Relaxed structures from a DFT study of interstitial S at the 1/2⟨111⟩ screw dislocation in Mo (Im-3m)

They can include metastable forms and reference structures, such as a clean host or a free molecule. Learned potentials proposed many of the starting structures, and made any amorphous part.

The defect in the dipole's cell (Mo693S), relaxed in PBEsol with the first 486 atoms held:
694
Lattice="26.8772 -24.396 1.3538 26.8772 24.396 -1.3538 0 0 8.1315" pbc="T T T"
Mo 27.551 21.079 -1.038
Mo 37.763 12.198 -0.619
Mo 18.612 9.994 -0.378
Mo 33.944 9.976 -0.445
Mo 33.944 14.419 -0.445
Mo 18.619 5.584 -0.28
Mo 22.465 7.778 -0.258
Mo 30.125 7.75 -0.296
Mo 26.304 9.98 -0.275
Mo 22.466 12.197 -0.3
Mo 30.128 12.197 -0.337
Mo 26.304 14.414 -0.275
Mo 22.464 16.616 -0.258
Mo 30.125 16.645 -0.294
Mo 26.291 5.543 -0.197
Mo 26.291 18.851 -0.195
Mo 30.104 21.093 -0.162
Mo 18.591 1.157 -0.052
Mo 9.552 3.385 -0.087
Mo 22.445 3.35 -0.132
Mo 26.25 1.105 -0.048
Mo 26.25 23.29 -0.046
Mo 9.573 7.785 0.066
Mo 18.54 -3.298 0.217
Mo 14.756 -1.093 0.219
Mo 13.46 5.582 0.335
Mo 13.452 9.99 0.295
Mo 36.489 9.981 0.348
Mo 36.489 14.414 0.348
Mo 4.481 -1.073 0.375
Mo 50.574 -1.123 0.409
Mo 14.707 -5.544 0.492
Mo 8.275 1.167 0.533
Mo 17.328 7.789 0.514
Mo 32.672 7.75 0.537
Mo 17.321 12.197 0.467
Mo 32.672 12.197 0.495
Mo 32.671 16.646 0.538
Mo 4.43 3.369 0.609
Mo 21.183 9.991 0.593
Mo 28.854 9.975 0.601
Mo 25.027 12.197 0.622
Mo 21.183 14.403 0.593
Mo 28.854 14.42 0.602
Mo 10.887 -7.77 0.749
Mo 13.476 1.164 0.683
Mo 17.332 3.379 0.684
Mo 28.844 5.531 0.683
Mo 21.181 5.573 0.682
Mo 25.023 7.767 0.661
Mo 25.022 16.627 0.661
Mo 28.843 18.864 0.685
Mo 10.882 -3.336 0.824
Mo 24.998 3.333 0.777
Mo 8.274 5.585 0.841
Mo 24.997 21.062 0.779
Mo 24.946 -1.106 0.948
Mo 21.143 1.14 0.86
Mo 7.066 -5.528 0.996
Mo 17.288 -1.068 1.019
Mo 24.905 -18.852 1.096
Mo 24.905 -5.544 1.097
Mo 21.092 -3.304 1.065
Mo 12.16 3.405 1.129
Mo 12.16 7.783 1.13
Mo 39.037 9.986 1.128
Mo 32.578 -18.811 1.182
Mo 21.071 -16.646 1.194
Mo 28.732 -16.617 1.158
Mo 24.893 -14.415 1.175
Mo 21.069 -12.198 1.237
Mo 28.731 -12.198 1.2
Mo 24.893 -9.98 1.175
Mo 21.071 -7.75 1.196
Mo 28.732 -7.779 1.159
Mo 7.031 -1.067 1.238
Mo 17.253 -14.42 1.345
Mo 32.585 -14.402 1.279
Mo 17.252 -9.977 1.346
Mo 17.254 -5.528 1.26
Mo 16.033 9.992 1.327
Mo 35.216 12.198 1.302
Mo 35.217 16.638 1.335
Mo 13.438 -3.337 1.432
Mo 3.176 1.141 1.397
Mo 16.046 5.584 1.418
Mo 31.4 9.973 1.448
Mo 31.4 14.422 1.449
Mo 13.434 -12.198 1.52
Mo 13.433 -7.771 1.506
Mo 19.9 7.787 1.502
Mo 23.747 9.985 1.53
Mo 19.897 12.197 1.456
Mo 27.58 12.197 1.513
Mo 23.747 14.409 1.53
Mo 31.394 18.871 1.538
Mo 10.846 1.166 1.581
Mo 6.988 3.379 1.576
Mo 19.891 3.368 1.649
Mo 23.737 5.558 1.61
Mo 27.576 7.757 1.552
Mo 27.576 16.637 1.553
Mo 23.736 18.836 1.611
Mo 16.045 1.166 1.726
Mo 27.551 3.316 1.671
Mo 27.551 21.079 1.672
Mo 27.5 -23.273 1.845
Mo 9.613 -5.544 1.763
Mo 27.5 -1.123 1.845
Mo 23.697 1.122 1.766
Mo 23.645 -21.079 1.938
Mo 23.645 -3.317 1.94
Mo 19.838 -1.074 1.882
Mo 10.861 5.582 1.923
Mo 41.585 9.981 1.909
Mo 27.46 -18.837 2
Mo 27.46 -5.559 2.001
Mo 5.78 -3.297 2.04
Mo 9.564 -1.092 2.039
Mo 23.621 -16.638 2.058
Mo 31.297 -16.608 2.109
Mo 27.449 -14.409 2.081
Mo 23.616 -12.198 2.098
Mo 27.449 -9.986 2.081
Mo 23.62 -7.758 2.059
Mo 19.802 -5.525 2.075
Mo 15.989 -3.308 2.129
Mo 37.763 12.198 2.091
Mo 19.796 -14.423 2.162
Mo 31.3 -12.198 2.155
Mo 19.796 -9.974 2.163
Mo 1.927 -1.089 2.201
Mo 14.747 7.785 2.193
Mo 35.164 -14.403 2.285
Mo 15.981 -12.198 2.309
Mo 15.98 -7.759 2.277
Mo 51.823 1.105 2.303
Mo 5.729 1.157 2.31
Mo 14.768 3.384 2.347
Mo 18.612 9.994 2.332
Mo 33.944 9.976 2.265
Mo 33.944 14.419 2.266
Mo 18.619 5.584 2.431
Mo 30.125 7.75 2.415
Mo 26.304 9.98 2.436
Mo 22.466 12.197 2.411
Mo 30.128 12.197 2.373
Mo 26.304 14.414 2.436
Mo 30.125 16.645 2.417
Mo 12.16 -9.986 2.483
Mo 12.16 -5.555 2.483
Mo 12.159 -1.109 2.486
Mo 26.291 5.543 2.514
Mo 22.465 7.778 2.452
Mo 22.464 16.616 2.452
Mo 26.291 18.851 2.515
Mo 30.104 21.093 2.549
Mo 9.552 3.385 2.624
Mo 22.445 3.35 2.579
Mo 26.25 1.105 2.663
Mo 18.591 1.157 2.659
Mo 26.25 23.29 2.665
Mo 26.199 -21.062 2.832
Mo 8.331 -3.307 2.838
Mo 26.198 -3.333 2.834
Mo 22.392 -1.089 2.766
Mo 9.573 7.785 2.777
Mo 22.353 -18.865 2.926
Mo 30.016 -18.822 2.929
Mo 26.174 -16.628 2.949
Mo 26.174 -7.768 2.95
Mo 22.352 -5.531 2.928
Mo 18.54 -3.298 2.928
Mo 14.756 -1.093 2.93
Mo 22.342 -14.42 3.009
Mo 30.013 -14.404 3.018
Mo 26.17 -12.198 2.989
Mo 22.342 -9.975 3.01
Mo 30.013 -9.992 3.018
Mo 13.46 5.582 3.046
Mo 13.452 9.99 3.005
Mo 18.525 -16.647 3.072
Mo 33.869 -16.606 3.099
Mo 18.525 -12.198 3.116
Mo 33.875 -12.198 3.144
Mo 18.525 -7.75 3.074
Mo 4.481 -1.073 3.086
Mo 50.574 -1.123 3.12
Mo 36.489 9.981 3.058
Mo 36.489 14.414 3.059
Mo 14.707 -5.544 3.203
Mo 8.275 1.167 3.243
Mo 17.328 7.789 3.224
Mo 32.672 7.75 3.247
Mo 17.321 12.197 3.178
Mo 32.672 12.197 3.205
Mo 32.671 16.646 3.249
Mo 37.745 -14.406 3.317
Mo 14.708 -9.982 3.263
Mo 4.43 3.369 3.32
Mo 21.183 9.991 3.303
Mo 28.854 9.975 3.312
Mo 25.027 12.197 3.332
Mo 21.183 14.403 3.303
Mo 28.854 14.42 3.313
Mo 13.476 1.164 3.394
Mo 17.332 3.379 3.394
Mo 28.844 5.531 3.393
Mo 21.181 5.573 3.393
Mo 25.023 7.767 3.371
Mo 25.022 16.627 3.372
Mo 28.844 18.864 3.396
Mo 10.887 -7.77 3.459
Mo 10.882 -3.336 3.535
Mo 24.998 3.333 3.488
Mo 24.997 21.062 3.489
Mo 21.143 1.14 3.571
Mo 8.274 5.585 3.552
Mo 28.753 -21.045 3.743
Mo 7.066 -5.528 3.707
Mo 17.288 -1.068 3.73
Mo 24.946 -1.106 3.658
Mo 24.905 -18.852 3.806
Mo 24.905 -5.544 3.808
Mo 21.092 -3.304 3.775
Mo 12.16 3.405 3.839
Mo 12.16 7.783 3.84
Mo 39.037 9.986 3.839
Mo 32.578 -18.811 3.893
Mo 21.071 -16.646 3.905
Mo 28.732 -16.617 3.869
Mo 24.893 -14.415 3.885
Mo 21.069 -12.198 3.948
Mo 28.731 -12.198 3.911
Mo 24.893 -9.98 3.886
Mo 21.071 -7.75 3.906
Mo 28.732 -7.779 3.869
Mo 7.031 -1.067 3.949
Mo 32.585 -14.402 3.989
Mo 17.254 -5.528 3.97
Mo 16.033 9.992 4.037
Mo 35.216 12.198 4.013
Mo 35.217 16.638 4.045
Mo 17.253 -14.42 4.055
Mo 17.253 -9.977 4.056
Mo 13.438 -3.337 4.143
Mo 3.176 1.141 4.108
Mo 16.046 5.584 4.129
Mo 13.434 -12.198 4.23
Mo 13.433 -7.771 4.217
Mo 19.9 7.787 4.213
Mo 23.747 9.985 4.24
Mo 31.4 9.973 4.158
Mo 19.897 12.197 4.166
Mo 27.58 12.197 4.223
Mo 23.747 14.409 4.24
Mo 31.4 14.422 4.159
Mo 31.394 18.871 4.248
Mo 10.846 1.166 4.292
Mo 6.988 3.379 4.286
Mo 23.737 5.558 4.321
Mo 27.576 7.757 4.262
Mo 27.576 16.637 4.264
Mo 23.736 18.836 4.321
Mo 16.045 1.166 4.437
Mo 27.551 3.316 4.381
Mo 19.891 3.368 4.359
Mo 27.551 21.079 4.383
Mo 9.613 -5.544 4.473
Mo 23.697 1.122 4.476
Mo 27.5 -23.273 4.556
Mo 23.645 -21.079 4.649
Mo 19.838 -1.074 4.593
Mo 27.5 -1.123 4.556
Mo 10.861 5.582 4.634
Mo 41.585 9.981 4.619
Mo 27.46 -18.837 4.71
Mo 27.46 -5.559 4.711
Mo 23.645 -3.317 4.651
Mo 9.564 -1.092 4.749
Mo 23.621 -16.638 4.768
Mo 31.297 -16.608 4.82
Mo 27.449 -14.409 4.792
Mo 23.616 -12.198 4.809
Mo 27.449 -9.986 4.792
Mo 23.62 -7.758 4.77
Mo 19.802 -5.525 4.785
Mo 5.78 -3.298 4.751
Mo 15.989 -3.308 4.839
Mo 37.763 12.198 4.802
Mo 19.796 -14.423 4.873
Mo 31.3 -12.198 4.865
Mo 19.796 -9.974 4.874
Mo 1.927 -1.089 4.911
Mo 14.747 7.785 4.903
Mo 35.164 -14.403 4.996
Mo 15.981 -12.198 5.019
Mo 15.98 -7.759 4.987
Mo 51.823 1.105 5.013
Mo 5.729 1.157 5.021
Mo 18.612 9.994 5.043
Mo 33.944 9.976 4.976
Mo 33.944 14.419 4.976
Mo 14.768 3.384 5.058
Mo 18.619 5.584 5.141
Mo 30.125 7.75 5.125
Mo 26.304 9.98 5.146
Mo 22.466 12.197 5.121
Mo 30.128 12.197 5.084
Mo 26.304 14.414 5.146
Mo 30.125 16.645 5.127
Mo 12.16 -9.986 5.193
Mo 12.16 -5.555 5.193
Mo 12.159 -1.109 5.196
Mo 26.291 5.543 5.224
Mo 22.465 7.778 5.163
Mo 22.464 16.616 5.163
Mo 26.291 18.851 5.226
Mo 9.552 3.385 5.334
Mo 22.445 3.35 5.289
Mo 30.104 21.093 5.259
Mo 26.25 1.105 5.373
Mo 18.591 1.157 5.369
Mo 26.25 23.29 5.375
Mo 26.199 -21.062 5.543
Mo 8.331 -3.307 5.549
Mo 26.198 -3.333 5.544
Mo 22.392 -1.089 5.476
Mo 9.573 7.785 5.487
Mo 22.353 -18.865 5.636
Mo 30.016 -18.822 5.64
Mo 22.352 -5.531 5.639
Mo 18.54 -3.298 5.638
Mo 14.756 -1.093 5.64
Mo 26.174 -16.628 5.66
Mo 22.342 -14.42 5.719
Mo 30.013 -14.404 5.729
Mo 26.17 -12.198 5.7
Mo 22.342 -9.975 5.72
Mo 30.013 -9.992 5.729
Mo 26.174 -7.768 5.661
Mo 13.452 9.99 5.716
Mo 18.525 -16.647 5.783
Mo 33.869 -16.606 5.809
Mo 18.525 -12.198 5.827
Mo 18.525 -7.75 5.785
Mo 4.481 -1.073 5.796
Mo 50.574 -1.123 5.83
Mo 13.46 5.582 5.756
Mo 36.489 9.981 5.769
Mo 36.489 14.414 5.769
Mo 33.875 -12.198 5.854
Mo 14.707 -5.544 5.913
Mo 17.328 7.789 5.935
Mo 17.321 12.197 5.888
Mo 32.672 12.197 5.916
Mo 37.745 -14.406 6.027
Mo 14.708 -9.982 5.973
Mo 8.275 1.167 5.954
Mo 4.43 3.369 6.03
Mo 32.672 7.75 5.958
Mo 21.183 9.991 6.014
Mo 28.854 9.975 6.022
Mo 25.027 12.197 6.043
Mo 21.183 14.403 6.014
Mo 28.854 14.42 6.024
Mo 32.671 16.646 5.96
Mo 13.476 1.164 6.105
Mo 17.332 3.379 6.105
Mo 28.844 5.531 6.104
Mo 21.181 5.573 6.103
Mo 25.023 7.767 6.082
Mo 25.022 16.627 6.083
Mo 28.844 18.864 6.107
Mo 10.887 -7.77 6.17
Mo 10.882 -3.336 6.245
Mo 24.998 3.333 6.198
Mo 24.997 21.062 6.2
Mo 21.143 1.14 6.281
Mo 8.274 5.585 6.262
Mo 7.066 -5.528 6.417
Mo 17.288 -1.068 6.44
Mo 24.946 -1.106 6.369
Mo 28.753 -21.045 6.454
Mo 24.905 -18.852 6.517
Mo 24.905 -5.544 6.518
Mo 21.092 -3.304 6.486
Mo 39.037 9.986 6.549
Mo 32.578 -18.811 6.603
Mo 21.071 -16.646 6.615
Mo 28.732 -16.617 6.579
Mo 24.893 -14.415 6.596
Mo 28.731 -12.198 6.621
Mo 24.893 -9.98 6.596
Mo 21.071 -7.75 6.617
Mo 28.732 -7.779 6.58
Mo 12.16 3.405 6.55
Mo 12.16 7.783 6.551
Mo 32.585 -14.402 6.7
Mo 21.069 -12.198 6.658
Mo 17.254 -5.528 6.681
Mo 7.031 -1.067 6.659
Mo 16.033 9.992 6.748
Mo 35.216 12.198 6.724
Mo 17.253 -14.42 6.766
Mo 17.253 -9.977 6.767
Mo 3.176 1.141 6.819
Mo 16.046 5.584 6.839
Mo 35.217 16.638 6.756
Mo 13.434 -12.198 6.941
Mo 13.433 -7.771 6.927
Mo 13.438 -3.337 6.854
Mo 19.9 7.787 6.924
Mo 31.4 9.973 6.869
Mo 19.897 12.197 6.877
Mo 27.58 12.197 6.934
Mo 31.4 14.422 6.87
Mo 10.846 1.166 7.003
Mo 6.988 3.379 6.997
Mo 23.737 5.558 7.032
Mo 27.576 7.757 6.973
Mo 23.747 9.985 6.951
Mo 23.747 14.409 6.951
Mo 27.576 16.637 6.974
Mo 23.736 18.836 7.032
Mo 31.394 18.871 6.959
Mo 16.045 1.166 7.148
Mo 27.551 3.316 7.092
Mo 19.891 3.368 7.07
Mo 9.613 -5.544 7.184
Mo 23.697 1.122 7.187
Mo 27.5 -23.273 7.266
Mo 19.838 -1.074 7.304
Mo 27.5 -1.123 7.266
Mo 10.861 5.582 7.345
Mo 41.585 9.981 7.329
Mo 23.645 -21.079 7.359
Mo 27.46 -18.837 7.421
Mo 27.46 -5.559 7.421
Mo 23.645 -3.317 7.361
Mo 23.621 -16.638 7.479
Mo 31.297 -16.608 7.53
Mo 27.449 -14.409 7.502
Mo 23.616 -12.198 7.519
Mo 27.449 -9.986 7.502
Mo 23.62 -7.758 7.48
Mo 19.802 -5.525 7.496
Mo 5.78 -3.297 7.462
Mo 15.989 -3.308 7.55
Mo 9.564 -1.092 7.46
Mo 19.796 -14.423 7.583
Mo 31.3 -12.198 7.575
Mo 19.796 -9.974 7.584
Mo 1.927 -1.089 7.622
Mo 14.747 7.785 7.614
Mo 35.164 -14.403 7.705
Mo 15.981 -12.198 7.729
Mo 15.98 -7.759 7.698
Mo 51.823 1.105 7.724
Mo 5.729 1.157 7.732
Mo 14.768 3.384 7.769
Mo 12.16 -9.986 7.904
Mo 12.16 -5.555 7.904
Mo 12.159 -1.109 7.907
Mo 22.392 -1.089 8.187
Mo 26.199 -21.062 8.253
Mo 22.353 -18.865 8.346
Mo 22.352 -5.531 8.349
Mo 8.33 -3.307 8.26
Mo 26.198 -3.333 8.254
Mo 30.016 -18.822 8.35
Mo 26.174 -16.628 8.37
Mo 22.342 -14.42 8.429
Mo 30.013 -14.404 8.439
Mo 26.17 -12.198 8.41
Mo 22.342 -9.975 8.43
Mo 30.013 -9.992 8.439
Mo 26.174 -7.768 8.371
Mo 18.525 -16.647 8.493
Mo 33.869 -16.606 8.519
Mo 18.525 -12.198 8.537
Mo 18.525 -7.75 8.495
Mo 33.875 -12.198 8.564
Mo 37.745 -14.406 8.737
Mo 14.708 -9.982 8.684
Mo 28.753 -21.045 9.164
Mo 14.744 12.192 -0.547
Mo 18.616 14.398 -0.372
Mo 30.099 3.309 -0.177
Mo 44.137 5.54 -0.078
Mo 40.319 3.335 0.101
Mo 40.31 7.771 0.155
Mo 46.773 -3.371 0.323
Mo 36.489 5.555 0.394
Mo 43.016 -1.132 0.508
Mo 37.74 -10.008 0.6
Mo 37.71 -5.661 0.561
Mo 36.419 1.139 0.608
Mo 46.73 1.083 0.557
Mo 32.645 3.312 0.655
Mo 46.685 5.53 0.728
Mo 21.183 18.82 0.695
Mo 41.635 -7.803 0.846
Mo 28.801 1.09 0.834
Mo 42.876 3.327 0.809
Mo 32.598 -1.151 0.894
Mo 42.857 7.761 0.927
Mo 28.751 -3.351 1.021
Mo 32.57 -5.589 1.148
Mo 45.503 -5.588 1.099
Mo 41.68 -3.389 1.087
Mo 39.034 1.141 1.127
Mo 39.036 5.56 1.126
Mo 36.418 -3.4 1.166
Mo 49.322 -3.352 1.232
Mo 32.58 -9.997 1.27
Mo 35.217 7.762 1.328
Mo 16.039 14.396 1.334
Mo 36.452 -12.204 1.447
Mo 36.434 -7.813 1.402
Mo 45.494 -1.15 1.358
Mo 49.274 1.09 1.421
Mo 35.196 3.331 1.443
Mo 31.39 5.531 1.526
Mo 19.905 16.606 1.512
Mo 45.426 3.311 1.601
Mo 40.332 -10.005 1.652
Mo 40.359 -5.632 1.721
Mo 31.348 1.082 1.696
Mo 41.642 1.133 1.675
Mo 35.123 -1.145 1.78
Mo 44.215 -7.795 1.884
Mo 31.305 -3.371 1.93
Mo 41.583 5.55 1.863
Mo 31.291 -7.789 2.098
Mo 44.227 -3.388 2.104
Mo 37.764 7.772 2.103
Mo 35.129 -5.6 2.155
Mo 48.025 -1.14 2.238
Mo 37.757 3.352 2.158
Mo 14.744 12.192 2.163
Mo 35.157 -10 2.276
Mo 33.939 5.537 2.336
Mo 18.616 14.399 2.34
Mo 40.399 -1.108 2.371
Mo 44.187 1.092 2.436
Mo 47.975 3.308 2.432
Mo 39.037 -12.205 2.482
Mo 39.037 -7.817 2.481
Mo 39.035 -3.442 2.476
Mo 33.887 1.092 2.529
Mo 30.099 3.308 2.533
Mo 37.673 -1.107 2.597
Mo 44.135 5.536 2.63
Mo 30.049 -1.139 2.727
Mo 42.944 -5.6 2.806
Mo 40.317 3.352 2.809
Mo 30.013 -5.575 2.915
Mo 33.847 -3.388 2.859
Mo 40.31 7.772 2.864
Mo 46.769 -3.372 3.034
Mo 33.858 -7.794 3.078
Mo 36.491 5.55 3.103
Mo 37.714 -5.631 3.239
Mo 42.951 -1.146 3.185
Mo 37.741 -10.005 3.311
Mo 36.432 1.134 3.29
Mo 46.726 1.081 3.268
Mo 32.647 3.312 3.364
Mo 46.684 5.531 3.439
Mo 21.182 18.82 3.405
Mo 28.8 1.09 3.545
Mo 42.878 3.331 3.523
Mo 41.639 -7.813 3.559
Mo 32.579 -1.149 3.606
Mo 42.858 7.761 3.639
Mo 28.752 -3.351 3.733
Mo 45.503 -5.59 3.815
Mo 41.654 -3.4 3.794
Mo 39.039 1.142 3.839
Mo 39.037 5.56 3.841
Mo 32.57 -5.587 3.864
Mo 36.393 -3.388 3.873
Mo 49.322 -3.352 3.944
Mo 32.58 -9.997 3.982
Mo 35.217 7.762 4.04
Mo 16.04 14.395 4.047
Mo 36.439 -7.802 4.117
Mo 45.475 -1.151 4.07
Mo 49.273 1.09 4.131
Mo 36.453 -12.204 4.157
Mo 35.198 3.328 4.157
Mo 31.39 5.531 4.237
Mo 19.906 16.605 4.224
Mo 45.428 3.312 4.311
Mo 40.333 -10.008 4.362
Mo 40.362 -5.659 4.399
Mo 31.344 1.084 4.407
Mo 41.656 1.141 4.357
Mo 35.058 -1.131 4.457
Mo 44.216 -7.797 4.594
Mo 31.301 -3.37 4.641
Mo 41.585 5.554 4.573
Mo 31.291 -7.789 4.808
Mo 44.207 -3.374 4.808
Mo 37.765 7.772 4.812
Mo 35.146 -5.594 4.864
Mo 40.481 -1.078 4.948
Mo 48.028 -1.14 4.945
Mo 37.755 3.335 4.866
Mo 14.743 12.192 4.875
Mo 35.155 -10.004 4.983
Mo 38.985 -3.582 5.038
Mo 33.937 5.54 5.044
Mo 37.499 -0.998 5.147
Mo 44.182 1.086 5.142
Mo 47.975 3.309 5.142
Mo 18.616 14.399 5.051
Mo 39.037 -12.206 5.193
Mo 39.034 -7.815 5.189
Mo 33.884 1.095 5.24
Mo 30.098 3.309 5.244
Mo 44.135 5.536 5.343
Mo 30.048 -1.139 5.441
Mo 42.93 -5.587 5.519
Mo 40.306 3.332 5.523
Mo 30.013 -5.575 5.627
Mo 33.864 -3.381 5.579
Mo 40.31 7.772 5.576
Mo 46.769 -3.369 5.744
Mo 33.86 -7.795 5.789
Mo 36.489 5.55 5.815
Mo 42.945 -1.146 5.913
Mo 37.741 -10.007 6.022
Mo 37.722 -5.638 5.977
Mo 36.415 1.143 6.027
Mo 46.726 1.081 5.978
Mo 32.645 3.313 6.077
Mo 46.685 5.53 6.15
Mo 21.183 18.82 6.115
Mo 42.878 3.335 6.23
Mo 41.64 -7.812 6.269
Mo 32.586 -1.151 6.323
Mo 28.801 1.091 6.256
Mo 42.857 7.761 6.35
Mo 28.751 -3.351 6.444
Mo 45.497 -5.586 6.522
Mo 41.631 -3.381 6.503
S 39.038 -1.875 6.548
Mo 39.038 1.096 6.548
Mo 39.037 5.555 6.549
Mo 32.576 -5.585 6.573
Mo 36.442 -3.38 6.59
Mo 32.58 -9.996 6.691
Mo 49.322 -3.351 6.652
Mo 35.217 7.762 6.749
Mo 36.434 -7.811 6.823
Mo 45.488 -1.152 6.773
Mo 49.273 1.09 6.841
Mo 16.041 14.392 6.758
Mo 36.453 -12.204 6.867
Mo 35.195 3.335 6.868
Mo 31.39 5.531 6.947
Mo 19.905 16.606 6.934
Mo 45.429 3.313 7.019
Mo 40.333 -10.007 7.072
Mo 40.351 -5.64 7.114
Mo 31.348 1.082 7.118
Mo 41.659 1.141 7.07
Mo 35.13 -1.145 7.184
Mo 44.213 -7.796 7.304
Mo 41.584 5.55 7.283
Mo 31.305 -3.368 7.351
Mo 31.291 -7.789 7.518
Mo 44.209 -3.382 7.515
Mo 37.764 7.773 7.523
Mo 35.143 -5.587 7.573
Mo 37.767 3.333 7.576
Mo 35.156 -10.001 7.694
Mo 48.026 -1.14 7.655
Mo 33.939 5.537 7.755
Mo 39.036 -12.206 7.903
Mo 39.039 -7.816 7.904
Mo 44.189 1.095 7.856
Mo 47.976 3.308 7.853
Mo 39.085 -3.589 8.045
Mo 40.575 -0.999 7.952
Mo 33.892 1.086 7.954
Mo 42.927 -5.595 8.229
Mo 30.046 -1.139 8.151
Mo 37.596 -1.081 8.151
Mo 30.014 -5.575 8.337
Mo 33.867 -3.374 8.287
Mo 33.857 -7.797 8.5
